Relaxed crystal structures

HgIn2Te4 (I-42m), relaxed in PBE:
{"group": "I-42m", "cell": {"a": 6.605, "c": 11.93}, "sites": [["In", "4c", 0, 0.5, 0], ["Hg", "2a", 0, 0, 0], ["Te", "8i", 0.2517, 0.2517, 0.1446]]}

MgIn2Te4 (I-42m), relaxed in r2SCAN+rVV10:
{"group": "I-42m", "cell": {"a": 6.476, "c": 11.751}, "sites": [["In", "4c", 0, 0.5, 0], ["Mg", "2a", 0, 0, 0], ["Te", "8i", 0.2454, 0.2454, 0.1431]]}

K2MoTe4 (I-42m), relaxed in PBE:
{"group": "I-42m", "cell": {"a": 8.489, "c": 8.431}, "sites": [["K", "4c", 0, 0.5, 0], ["Mo", "2a", 0, 0, 0], ["Te", "8i", 0.1697, 0.1697, 0.182]]}

Hg2GeTe4 (I-42m), relaxed in PBE:
{"group": "I-42m", "cell": {"a": 7.043, "c": 10.163}, "sites": [["Hg", "4c", 0, 0.5, 0], ["Ge", "2a", 0, 0, 0], ["Te", "8i", 0.2184, 0.2184, 0.1481]]}

Hg2SiTe4 (I-42m), relaxed in r2SCAN+rVV10:
{"group": "I-42m", "cell": {"a": 6.98, "c": 9.466}, "sites": [["Hg", "4c", 0, 0.5, 0], ["Si", "2a", 0, 0, 0], ["Te", "8i", 0.2131, 0.2131, 0.1517]]}

BeIn2Te4 (I-42m), relaxed in PBE:
{"group": "I-42m", "cell": {"a": 6.574, "c": 12.207}, "sites": [["In", "4c", 0, 0.5, 0], ["Be", "2a", 0, 0, 0], ["Te", "8i", 0.2128, 0.2128, 0.1307]]}

Tl2BeSe4 (I-42m), relaxed in r2SCAN+rVV10:
{"group": "I-42m", "cell": {"a": 6.476, "c": 8.768}, "sites": [["Tl", "4c", 0, 0.5, 0], ["Be", "2a", 0, 0, 0], ["Se", "8i", 0.1998, 0.1998, 0.1548]]}

Hg2GeSe4 (I-42m), relaxed in PBE:
{"group": "I-42m", "cell": {"a": 6.761, "c": 9.927}, "sites": [["Hg", "4c", 0, 0.5, 0], ["Ge", "2a", 0, 0, 0], ["Se", "8i", 0.21, 0.21, 0.1326]]}

HgGa2Te4 (I-42m), relaxed in r2SCAN+rVV10:
{"group": "I-42m", "cell": {"a": 6.065, "c": 11.669}, "sites": [["Ga", "4c", 0, 0.5, 0], ["Hg", "2a", 0, 0, 0], ["Te", "8i", 0.27, 0.27, 0.1421]]}
